Relaxed structures: P63/mcm Ti5Si3(0001) on Pnnm Bi2O2S(110)

2 cells of Ti5Si3(0001) on 2 of Bi2O2S(110), with [11-20] along [001]; the film is strained by +3.1% and −2.7% in the plane and +0.0% along its normal. The learned potential PET-MAD placed the film on the substrate, for up to three pairs of terminations. DFT then relaxed up to 6 Å on each side of the interface, with the rest of the substrate held and the rest of the film rigid, and the same atoms of each slab alone.

The interface (48 Bi, 48 O, 24 S, 30 Si and 50 Ti atoms), relaxed in r2SCAN+rVV10:
200
Lattice="7.6712 0 0 0 12.5341 0 0 0 48" pbc="T T F"
Bi 3.686 1.405 7.04
Bi 7.522 1.405 7.04
O 1.915 2.753 7.117
O 5.75 2.753 7.117
Bi 1.888 7.724 7.329
Bi 5.724 7.724 7.329
O 3.83 8.953 7.52
O 7.666 8.953 7.52
S 1.978 12.228 8.256
S 5.813 12.228 8.256
S 0.011 5.869 8.378
S 3.847 5.869 8.378
O 3.829 2.366 8.964
O 7.665 2.366 8.964
Bi 1.893 3.642 9.078
Bi 5.729 3.642 9.078
O 1.914 8.573 9.312
O 5.75 8.573 9.312
Bi 3.821 9.74 9.591
Bi 7.657 9.74 9.591
Bi 3.815 0.638 10.526
Bi 7.65 0.638 10.526
O 1.919 1.939 10.855
O 5.755 1.939 10.855
Bi 1.913 6.81 10.981
Bi 5.748 6.81 10.981
O 3.833 8.129 11.199
O 7.669 8.129 11.199
S 0 4.781 11.953
S 3.836 4.781 11.953
S 1.918 11.048 11.953
S 5.753 11.048 11.953
O 0 1.408 12.657
O 3.836 1.408 12.657
Bi 1.918 2.656 12.967
Bi 5.753 2.656 12.967
O 1.918 7.537 13.082
O 5.753 7.537 13.082
Bi 0 8.729 13.565
Bi 3.836 8.729 13.565
Bi 0 12.172 14.021
Bi 3.836 12.172 14.021
O 1.918 0.83 14.504
O 5.753 0.83 14.504
Bi 1.918 5.71 14.62
Bi 5.753 5.71 14.62
O 0 6.959 14.929
O 3.836 6.959 14.929
S 0 3.586 15.634
S 3.836 3.586 15.634
S 1.918 9.853 15.634
S 5.753 9.853 15.634
O 0 0.213 16.339
O 3.836 0.213 16.339
Bi 1.918 1.461 16.648
Bi 5.753 1.461 16.648
O 1.918 6.342 16.764
O 5.753 6.342 16.764
Bi 0 7.534 17.246
Bi 3.836 7.534 17.246
Bi 0 10.976 17.703
Bi 3.836 10.976 17.703
O 1.918 12.168 18.186
O 5.753 12.168 18.186
Bi 1.918 4.515 18.301
Bi 5.753 4.515 18.301
O 0 5.763 18.611
O 3.836 5.763 18.611
S 0 2.39 19.315
S 3.836 2.39 19.315
S 1.918 8.658 19.315
S 5.753 8.658 19.315
O 0 11.552 20.02
O 3.836 11.552 20.02
Bi 1.918 0.266 20.329
Bi 5.753 0.266 20.329
O 1.918 5.146 20.445
O 5.753 5.146 20.445
Bi 0 6.338 20.928
Bi 3.836 6.338 20.928
Bi 0 9.781 21.384
Bi 3.836 9.781 21.384
O 1.918 10.973 21.867
O 5.753 10.973 21.867
Bi 1.918 3.32 21.982
Bi 5.753 3.32 21.982
O 0 4.568 22.292
O 3.836 4.568 22.292
S 1.87 7.447 22.98
S 5.72 7.419 22.966
S 0.013 1.32 23.099
S 3.746 1.311 23.173
O 7.622 10.348 23.637
O 3.857 10.387 23.721
O 1.932 4.021 24.063
O 5.773 4.05 24.143
Bi 1.944 11.462 24.071
Bi 5.73 11.486 24.073
Bi 0.015 5.159 24.544
Bi 3.88 5.198 24.536
Bi 7.656 8.542 24.941
Bi 2.008 2.216 25.395
O 1.812 9.735 25.441
Bi 3.929 8.675 25.453
O 5.824 9.799 25.533
Bi 5.832 2.398 25.793
O 0.106 3.436 25.823
O 3.835 3.377 25.806
S 5.637 6.548 26.378
S 3.029 12.246 26.874
S 1.699 7.036 27.185
O 5.92 3.304 27.71
O 4.154 8.762 27.823
Bi 1.093 10.467 27.855
Bi 3.023 4.877 28.469
Ti 5.656 7.787 28.482
Bi 5.535 11.716 28.489
S 0.523 1.13 28.634
O 7.127 8.799 28.733
Bi 7.279 5.469 28.876
O 3.947 2.086 29.034
Ti 2.779 8.222 28.986
Ti 5.969 2.222 29.139
Ti 2.882 0.524 29.202
Si 1.929 10.596 30.504
Ti 7.342 9.055 30.633
Ti 7.585 12.206 30.736
Si 1.232 1.872 30.805
Si 5.681 4.249 30.843
Ti 3.625 2.762 30.854
Si 1.27 6.834 30.902
Si 4.939 8.091 30.903
Ti 4.549 10.59 30.92
Ti 0.924 4.308 30.972
Ti 3.622 5.841 30.977
Si 5.1 0.5 31.053
Ti 6.585 6.41 31.832
Ti 2.732 0.117 31.95
Ti 2.694 8.596 31.938
Ti 6.632 2.228 32.014
Si 0.405 8.133 33.193
Ti 0.927 10.607 33.206
Si 0.456 0.549 33.303
Si 4.288 1.83 33.292
Ti 4.763 4.344 33.345
Si 7.421 4.354 33.317
Ti 1.826 5.894 33.346
Si 4.269 6.844 33.307
Ti 5.659 9.086 33.33
Ti 1.859 2.85 33.379
Si 3.59 10.607 33.376
Ti 5.699 12.094 33.393
Ti 6.577 6.471 34.549
Ti 2.736 0.187 34.583
Ti 6.585 2.231 34.59
Ti 2.706 8.494 34.575
Si 5.04 0.545 35.861
Si 1.205 1.877 35.859
Ti 3.646 2.824 35.859
Ti 0.73 4.344 35.86
Si 5.715 4.345 35.86
Ti 3.65 5.866 35.861
Si 1.204 6.812 35.861
Si 5.041 8.144 35.859
Ti 7.482 9.091 35.859
Si 1.879 10.611 35.86
Ti 4.566 10.611 35.86
Ti 7.485 12.133 35.861
Ti 2.734 0.186 37.138
Ti 6.57 2.235 37.138
Ti 6.57 6.453 37.138
Ti 2.735 8.502 37.138
Si 0.443 0.57 38.417
Si 4.278 1.852 38.414
Ti 1.854 2.832 38.359
Ti 4.745 4.344 38.386
Si 7.431 4.345 38.399
Ti 1.854 5.857 38.36
Si 4.278 6.837 38.417
Si 0.442 8.119 38.414
Ti 5.69 9.099 38.359
Ti 0.909 10.611 38.386
Si 3.595 10.612 38.399
Ti 5.69 12.124 38.36
Ti 2.735 0.144 39.827
Ti 6.567 2.28 39.826
Ti 6.57 6.411 39.827
Ti 2.731 8.547 39.826
Si 5.058 0.54 40.837
Si 1.221 1.885 40.834
Ti 3.621 2.854 40.76
Ti 0.771 4.347 40.825
Ti 3.621 5.84 40.763
Si 1.222 6.807 40.837
Si 5.056 8.152 40.834
Ti 7.457 9.121 40.76
Ti 4.607 10.614 40.825
Ti 7.457 12.107 40.763
Si 5.655 4.346 40.978
Si 1.819 10.613 40.978

The strained slab of P63/mcm Ti5Si3(0001) alone (30 Si and 50 Ti atoms), relaxed in r2SCAN+rVV10:
80
Lattice="7.6712 0 0 0 12.5341 0 0 0 25.6" pbc="T T F"
Ti 2.725 0.194 7.041
Ti 6.56 2.269 7.041
Ti 6.561 6.461 7.041
Ti 2.724 8.536 7.041
Si 5.003 0.572 8.195
Si 1.167 1.891 8.193
Si 5.639 4.365 8.175
Si 1.167 6.839 8.195
Si 5.003 8.158 8.193
Si 1.804 10.632 8.175
Ti 0.598 4.365 8.438
Ti 4.433 10.632 8.438
Ti 3.612 2.811 8.504
Ti 3.612 5.919 8.505
Ti 7.448 9.078 8.504
Ti 7.447 12.186 8.505
Ti 2.698 0.21 9.536
Ti 6.534 2.253 9.537
Ti 6.533 6.477 9.536
Ti 2.698 8.52 9.537
Ti 1.788 2.836 10.841
Ti 4.739 4.365 10.837
Ti 1.788 5.894 10.842
Ti 5.623 9.103 10.841
Ti 0.903 10.632 10.837
Ti 5.623 12.161 10.842
Si 0.393 0.567 10.895
Si 4.229 1.896 10.894
Si 7.399 4.365 10.893
Si 4.229 6.834 10.895
Si 0.393 8.163 10.894
Si 3.563 10.632 10.893
Ti 2.697 0.209 12.129
Ti 6.532 2.254 12.129
Ti 6.533 6.476 12.129
Ti 2.696 8.521 12.129
Si 5.006 0.566 13.417
Si 1.172 1.898 13.415
Ti 3.613 2.845 13.415
Ti 0.697 4.365 13.416
Si 5.681 4.365 13.415
Ti 3.616 5.886 13.416
Si 1.171 6.833 13.417
Si 5.007 8.165 13.415
Ti 7.448 9.112 13.415
Si 1.845 10.632 13.415
Ti 4.532 10.632 13.416
Ti 7.452 12.153 13.416
Ti 2.701 0.207 14.694
Ti 6.537 2.256 14.693
Ti 6.536 6.474 14.694
Ti 2.701 8.523 14.693
Ti 1.82 2.853 15.915
Ti 4.711 4.365 15.942
Ti 1.82 5.877 15.916
Ti 5.656 9.12 15.915
Ti 0.876 10.632 15.942
Ti 5.656 12.144 15.916
Si 0.409 0.591 15.973
Si 4.244 1.873 15.97
Si 7.397 4.366 15.955
Si 4.245 6.858 15.973
Si 0.408 8.14 15.97
Si 3.561 10.633 15.955
Ti 2.701 0.165 17.383
Ti 6.533 2.3 17.382
Ti 6.537 6.432 17.383
Ti 2.698 8.568 17.382
Ti 3.588 2.875 18.316
Ti 3.588 5.861 18.319
Ti 7.423 9.142 18.316
Ti 7.423 12.128 18.319
Si 5.024 0.561 18.392
Si 1.187 1.906 18.389
Ti 0.738 4.368 18.381
Si 1.189 6.828 18.392
Si 5.023 8.173 18.389
Ti 4.573 10.635 18.381
Si 5.621 4.367 18.533
Si 1.786 10.634 18.533

The interface (48 Bi, 48 O, 24 S, 30 Si and 50 Ti atoms), relaxed in r2SCAN+rVV10:
200
Lattice="7.6712 0 0 0 12.5341 0 0 0 48" pbc="T T F"
Bi 3.686 1.405 6.546
Bi 7.522 1.405 6.546
O 1.915 2.753 6.624
O 5.75 2.753 6.624
Bi 1.888 7.724 6.835
Bi 5.724 7.724 6.835
O 3.83 8.953 7.027
O 7.666 8.953 7.027
S 1.978 12.228 7.763
S 5.813 12.228 7.763
S 0.011 5.869 7.885
S 3.847 5.869 7.885
O 3.829 2.366 8.471
O 7.665 2.366 8.471
Bi 1.893 3.642 8.584
Bi 5.729 3.642 8.584
O 1.914 8.573 8.819
O 5.75 8.573 8.819
Bi 3.821 9.74 9.097
Bi 7.657 9.74 9.097
Bi 3.815 0.638 10.033
Bi 7.65 0.638 10.033
O 1.919 1.939 10.362
O 5.755 1.939 10.362
Bi 1.913 6.81 10.487
Bi 5.748 6.81 10.487
O 3.833 8.129 10.705
O 7.669 8.129 10.705
S 0 4.781 11.459
S 3.836 4.781 11.459
S 1.918 11.048 11.459
S 5.753 11.048 11.459
O 0 1.408 12.164
O 3.836 1.408 12.164
Bi 1.918 2.656 12.473
Bi 5.753 2.656 12.473
O 1.918 7.537 12.589
O 5.753 7.537 12.589
Bi 0 8.729 13.071
Bi 3.836 8.729 13.071
Bi 0 12.172 13.528
Bi 3.836 12.172 13.528
O 1.918 0.83 14.011
O 5.753 0.83 14.011
Bi 1.918 5.71 14.126
Bi 5.753 5.71 14.126
O 0 6.959 14.436
O 3.836 6.959 14.436
S 0 3.586 15.14
S 3.836 3.586 15.14
S 1.918 9.853 15.14
S 5.753 9.853 15.14
O 0 0.213 15.845
O 3.836 0.213 15.845
Bi 1.918 1.461 16.155
Bi 5.753 1.461 16.155
O 1.918 6.342 16.27
O 5.753 6.342 16.27
Bi 0 7.534 16.753
Bi 3.836 7.534 16.753
Bi 0 10.976 17.209
Bi 3.836 10.976 17.209
O 1.918 12.168 17.692
O 5.753 12.168 17.692
Bi 1.918 4.515 17.807
Bi 5.753 4.515 17.807
O 0 5.763 18.117
O 3.836 5.763 18.117
S 0 2.39 18.822
S 3.836 2.39 18.822
S 1.918 8.658 18.822
S 5.753 8.658 18.822
O 0 11.552 19.526
O 3.836 11.552 19.526
Bi 1.918 0.266 19.836
Bi 5.753 0.266 19.836
O 1.918 5.146 19.951
O 5.753 5.146 19.951
Bi 0 6.338 20.434
Bi 3.836 6.338 20.434
Bi 0 9.781 20.891
Bi 3.836 9.781 20.891
O 1.918 10.973 21.373
O 5.753 10.973 21.373
Bi 1.918 3.32 21.489
Bi 5.753 3.32 21.489
O 0 4.568 21.798
O 3.836 4.568 21.798
S 0.048 1.242 22.44
S 1.938 7.418 22.529
S 3.92 1.324 22.618
S 5.7 7.396 22.555
O 3.824 10.34 23.202
O 0.09 10.375 23.175
Bi 1.922 11.656 23.508
O 1.902 4.026 23.648
O 5.655 3.961 23.588
Bi 5.799 11.499 23.607
Bi 0.017 5.108 24.08
Bi 3.754 5.124 24.066
Bi 0.088 8.662 24.598
Bi 3.889 8.682 24.604
O 5.827 9.693 24.855
Bi 5.517 2.218 25
O 1.951 9.887 25.121
O 7.487 3.31 25.265
Bi 1.694 2.129 25.359
O 3.9 3.487 25.538
S 0.039 12.521 25.873
S 3.991 12.124 26.12
S 1.704 6.279 26.196
O 0.128 9.113 26.902
Bi 1.656 10.975 27.132
S 6.108 6.744 27.615
Ti 0.774 7.711 27.806
Bi 5.007 9.312 27.775
O 5.445 1.896 27.998
Bi 0.91 3.18 28.065
O 2.378 8.605 28.172
O 2.525 0.748 28.284
Ti 4.381 0.456 28.394
Bi 4.058 4.491 28.363
Ti 6.37 2.349 29.641
Ti 1.832 0.947 30.01
Ti 5.744 7.14 29.958
Ti 2.77 8.726 29.969
Si 7.084 12.503 30.035
Si 3.24 6.295 30.23
Si 0.051 8.746 30.236
Si 7.083 4.873 30.262
Ti 5.64 10.236 30.292
Si 3.257 11.191 30.278
Si 3.834 2.43 30.419
Ti 1.831 3.981 30.448
Ti 0.945 6.598 31.243
Ti 0.905 10.877 31.226
Ti 4.836 0.338 31.274
Ti 4.779 4.567 31.275
Ti 0.045 0.938 32.632
Si 5.618 2.455 32.558
Si 6.331 6.231 32.563
Si 1.787 8.731 32.561
Si 2.491 12.511 32.57
Ti 0.051 3.975 32.716
Si 2.499 4.982 32.735
Ti 3.92 7.223 32.663
Ti 6.777 8.718 32.697
Ti 3.884 10.261 32.709
Si 6.321 11.213 32.685
Ti 2.935 2.474 32.765
Ti 4.787 0.374 33.907
Ti 4.82 4.572 33.9
Ti 0.943 6.65 33.909
Ti 0.959 10.837 33.897
Si 7.104 0.004 35.2
Ti 1.874 0.951 35.201
Si 3.943 2.472 35.201
Ti 6.629 2.471 35.202
Ti 1.877 3.993 35.202
Si 7.103 4.939 35.203
Si 3.269 6.271 35.2
Ti 5.71 7.218 35.201
Si 0.107 8.739 35.201
Ti 2.794 8.738 35.202
Ti 5.713 10.26 35.202
Si 3.268 11.206 35.203
Ti 4.797 0.362 36.477
Ti 4.796 4.581 36.473
Ti 0.961 6.629 36.477
Ti 0.961 10.848 36.473
Si 5.653 2.493 37.723
Ti 0.064 3.992 37.73
Si 2.51 4.934 37.719
Si 6.313 6.25 37.731
Si 1.817 8.76 37.723
Ti 3.9 10.259 37.73
Si 6.346 11.201 37.719
Si 2.477 12.517 37.731
Ti 0.05 0.943 37.757
Ti 2.98 2.463 37.755
Ti 3.886 7.21 37.757
Ti 6.815 8.73 37.755
Ti 4.801 0.374 39.013
Ti 0.965 6.641 39.013
Ti 4.789 4.558 39.166
Ti 0.953 10.825 39.166
Ti 1.87 0.966 40.096
Ti 6.652 2.451 40.14
Ti 1.837 3.97 40.075
Ti 5.705 7.233 40.096
Ti 2.816 8.719 40.14
Ti 5.672 10.237 40.075
Si 7.117 4.958 40.279
Si 3.233 6.248 40.325
Si 3.281 11.225 40.279
Si 7.069 12.515 40.325
Si 3.936 2.449 40.403
Si 0.1 8.716 40.403
Ti 4.81 0.326 41.49
Ti 0.974 6.593 41.49

The strained slab of P63/mcm Ti5Si3(0001) alone (30 Si and 50 Ti atoms), relaxed in r2SCAN+rVV10:
80
Lattice="7.6712 0 0 0 12.5341 0 0 0 25.6" pbc="T T F"
Ti 4.809 0.358 6.483
Ti 0.973 6.625 6.483
Si 7.101 0.027 7.621
Si 3.908 2.474 7.556
Si 3.265 6.294 7.621
Si 0.073 8.741 7.556
Si 7.122 4.934 7.665
Si 3.287 11.201 7.665
Ti 6.545 2.471 7.831
Ti 2.709 8.738 7.831
Ti 1.879 0.958 7.906
Ti 1.859 4.019 7.92
Ti 5.715 7.225 7.905
Ti 5.695 10.286 7.92
Ti 4.79 4.59 8.805
Ti 0.955 10.857 8.805
Ti 4.809 0.374 8.96
Ti 0.973 6.641 8.959
Ti 0.046 0.954 10.227
Ti 3.004 2.478 10.208
Ti 0.063 4.007 10.247
Ti 3.882 7.221 10.227
Ti 6.84 8.746 10.208
Ti 3.899 10.274 10.247
Si 5.653 2.505 10.265
Si 2.51 4.952 10.287
Si 6.317 6.257 10.257
Si 1.817 8.772 10.265
Si 6.345 11.219 10.287
Si 2.481 12.524 10.257
Ti 4.791 0.377 11.512
Ti 4.794 4.598 11.522
Ti 0.956 6.644 11.512
Ti 0.959 10.865 11.522
Si 7.101 0.019 12.801
Ti 1.871 0.966 12.801
Si 3.94 2.486 12.801
Ti 6.627 2.486 12.802
Ti 1.875 4.008 12.803
Si 7.101 4.954 12.803
Si 3.266 6.286 12.801
Ti 5.707 7.233 12.801
Si 0.104 8.753 12.801
Ti 2.791 8.753 12.802
Ti 5.71 10.274 12.803
Si 3.265 11.221 12.803
Ti 4.794 0.377 14.077
Ti 4.793 4.595 14.073
Ti 0.958 6.644 14.077
Ti 0.958 10.862 14.073
Si 5.65 2.508 15.323
Ti 0.062 4.006 15.33
Si 2.508 4.949 15.319
Si 6.31 6.265 15.332
Si 1.814 8.775 15.323
Ti 3.897 10.273 15.33
Si 6.343 11.216 15.319
Si 2.474 12.532 15.332
Ti 0.047 0.958 15.357
Ti 2.977 2.477 15.356
Ti 3.883 7.225 15.357
Ti 6.813 8.744 15.356
Ti 4.798 0.389 16.613
Ti 0.962 6.656 16.613
Ti 4.786 4.572 16.766
Ti 0.95 10.839 16.766
Ti 1.867 0.98 17.696
Ti 6.649 2.466 17.74
Ti 1.834 3.985 17.675
Ti 5.702 7.247 17.696
Ti 2.814 8.733 17.74
Ti 5.669 10.252 17.675
Si 7.114 4.973 17.88
Si 3.231 6.263 17.925
Si 3.278 11.239 17.88
Si 7.066 12.53 17.925
Si 3.933 2.463 18.003
Si 0.098 8.73 18.003
Ti 4.807 0.34 19.09
Ti 0.972 6.607 19.09
